Relaxed structures: Im-3m Na(110) on Pnma Pt2Ge3(100)

5 cells of Na(110) on 3 of Pt2Ge3(100), with [1-1-3] along [011]; the film is strained by +2.8% and +0.5% in the plane and −1.1% along its normal. The learned potential PET-MAD placed the film on the substrate, for up to three pairs of terminations. DFT then relaxed up to 6 Å on each side of the interface, with the rest of the substrate held and the rest of the film rigid, and the same atoms of each slab alone.

The interface (Ge36Na20Pt24), relaxed in r2SCAN+rVV10:
80
Lattice="3.4341 6.2045 0 -6.8681 6.2045 0 0 0 40.32" pbc="T T F"
Ge -4.287 6.699 7.432
Ge -0.853 6.699 7.432
Ge 2.581 6.699 7.432
Ge -2.571 3.519 8.092
Ge 0.863 3.519 8.092
Ge -2.571 9.724 8.092
Pt -6.004 7.381 9.187
Pt -2.57 7.381 9.187
Pt 0.864 7.381 9.187
Pt -4.287 4.952 9.313
Pt -0.853 4.952 9.313
Pt 2.581 4.952 9.313
Ge -0.855 2.698 10.375
Ge -4.289 8.902 10.375
Ge -0.855 8.902 10.375
Ge -6.004 5.645 11.074
Ge -2.57 5.645 11.074
Ge 0.864 5.645 11.074
Pt 0.858 1.806 12.061
Pt -2.576 8.011 12.061
Pt 0.858 8.011 12.061
Ge -2.576 4.088 13.044
Ge 0.859 4.088 13.044
Ge -2.576 10.292 13.044
Ge -0.859 0.985 13.648
Ge -4.293 7.19 13.648
Ge -0.859 7.19 13.648
Pt -4.293 4.912 14.648
Pt -0.859 4.912 14.648
Pt 2.576 4.912 14.648
Ge -0.859 2.555 15.603
Ge -4.293 8.759 15.603
Ge -0.858 8.759 15.603
Ge -6.01 5.824 16.282
Ge -2.576 5.824 16.282
Ge 0.859 5.824 16.282
Pt 0.859 1.886 17.329
Pt -2.576 8.091 17.329
Pt 0.859 8.091 17.329
Pt -4.258 10.515 17.521
Pt -4.279 4.304 17.556
Pt -0.843 4.351 17.565
Ge 2.595 6.59 18.489
Ge -4.335 6.578 18.564
Ge -0.833 6.627 18.671
Ge 0.895 3.677 19.237
Ge -2.537 3.639 19.286
Ge -2.561 9.813 19.271
Pt -2.699 7.421 20.248
Pt -6.084 7.585 20.239
Pt 1.075 7.477 20.254
Ge -2.692 11.504 21.103
Ge 1.173 5.18 21.189
Ge -2.919 5.118 21.307
Ge -0.864 2.597 21.745
Ge -0.79 7.6 21.89
Ge -4.366 8.256 21.872
Pt -1.28 10.008 22.343
Pt -0.826 5.012 22.521
Pt -4.088 10.447 22.794
Na 1.322 6.66 23.899
Na -5.41 5.985 24.052
Na 0.627 3.115 24.332
Na -2.729 3.843 24.326
Na -2.447 8 24.278
Na -3.988 10.523 26.563
Na -0.728 5.518 26.891
Na -0.788 1.702 27.222
Na -4.167 6.782 27.291
Na -0.743 9.194 27.317
Na 0.986 2.996 30.07
Na -2.448 4.237 30.07
Na -5.882 5.478 30.07
Na 0.986 6.719 30.07
Na -2.448 7.96 30.07
Na -0.731 1.759 32.993
Na -0.731 5.482 32.993
Na -4.165 6.723 32.993
Na -0.731 9.205 32.993
Na -4.165 10.446 32.993

The strained slab of Im-3m Na(110) alone (Na20), relaxed in r2SCAN+rVV10:
20
Lattice="3.4341 6.2045 0 -6.8681 6.2045 0 0 0 22.4" pbc="T T F"
Na 0.952 2.975 6.833
Na -2.478 4.216 6.839
Na -5.914 5.455 6.844
Na 0.966 6.695 6.837
Na -2.479 7.939 6.837
Na -0.758 1.733 9.719
Na -0.759 5.456 9.715
Na -4.192 6.698 9.718
Na -0.758 9.175 9.72
Na -4.198 10.415 9.715
Na 0.962 2.965 12.643
Na -2.472 4.206 12.643
Na -5.906 5.447 12.643
Na 0.962 6.688 12.643
Na -2.472 7.929 12.643
Na -0.754 1.728 15.567
Na -0.754 5.451 15.567
Na -4.189 6.692 15.567
Na -0.754 9.174 15.567
Na -4.189 10.415 15.567

The interface (Ge36Na20Pt24), relaxed in r2SCAN+rVV10:
80
Lattice="3.4341 6.2045 0 -6.8681 6.2045 0 0 0 40.32" pbc="T T F"
Pt 0.86 1.906 7.167
Pt -2.574 8.11 7.167
Pt 0.86 8.11 7.167
Ge -2.574 4.194 7.821
Ge 0.86 4.194 7.821
Ge -2.574 10.399 7.821
Ge -0.857 0.984 8.523
Ge -4.291 7.189 8.523
Ge -0.857 7.189 8.523
Pt -4.292 4.91 9.492
Pt -0.858 4.91 9.492
Pt 2.576 4.91 9.492
Ge -0.858 2.553 10.468
Ge -4.292 8.757 10.468
Ge -0.858 8.757 10.468
Ge -6.007 5.805 11.16
Ge -2.573 5.805 11.16
Ge 0.861 5.805 11.16
Pt 0.859 1.886 12.187
Pt -2.576 8.091 12.187
Pt 0.859 8.091 12.187
Pt -4.293 4.319 12.407
Pt -0.859 4.319 12.407
Pt -4.293 10.523 12.407
Ge -4.293 6.586 13.454
Ge -0.859 6.586 13.454
Ge 2.576 6.586 13.454
Ge -2.576 3.65 14.133
Ge 0.859 3.65 14.133
Ge -2.576 9.854 14.133
Pt -6.01 7.497 15.088
Pt -2.576 7.497 15.088
Pt 0.859 7.497 15.088
Ge -2.576 5.219 16.088
Ge 0.859 5.219 16.088
Ge -2.576 11.424 16.088
Ge -0.858 2.117 16.692
Ge -4.293 8.322 16.692
Ge -0.858 8.322 16.692
Pt -4.306 4.377 17.671
Pt -0.864 4.386 17.677
Pt -4.299 10.576 17.68
Ge -4.328 6.697 18.603
Ge -0.832 6.718 18.622
Ge 2.616 6.7 18.588
Ge -2.581 3.474 19.332
Ge 0.854 3.456 19.34
Ge -2.605 9.605 19.307
Pt -6.015 7.416 20.384
Pt -2.604 7.367 20.365
Pt 0.953 7.423 20.358
Pt -4.363 4.932 20.526
Pt -0.837 4.996 20.533
Pt 2.61 4.952 20.55
Ge -0.856 8.722 21.588
Ge -0.827 2.703 21.697
Ge -4.292 8.808 21.686
Ge -2.621 5.606 22.172
Ge -6.018 5.702 22.241
Ge 0.888 5.73 22.188
Na -4.172 7.151 24.214
Na -0.821 9.921 24.205
Na -4.366 10.444 24.227
Na -1.058 1.425 24.264
Na -0.873 5.243 24.491
Na 0.856 3.023 27.278
Na -5.992 5.556 27.252
Na -2.508 8.047 27.264
Na -2.585 4.26 27.429
Na 0.861 6.743 27.393
Na -0.845 1.804 30.277
Na -0.845 5.527 30.277
Na -4.279 6.768 30.277
Na -0.845 9.249 30.277
Na -4.279 10.49 30.277
Na 0.872 3.049 33.201
Na -2.562 4.29 33.201
Na -5.996 5.531 33.201
Na 0.872 6.771 33.201
Na -2.562 8.012 33.201
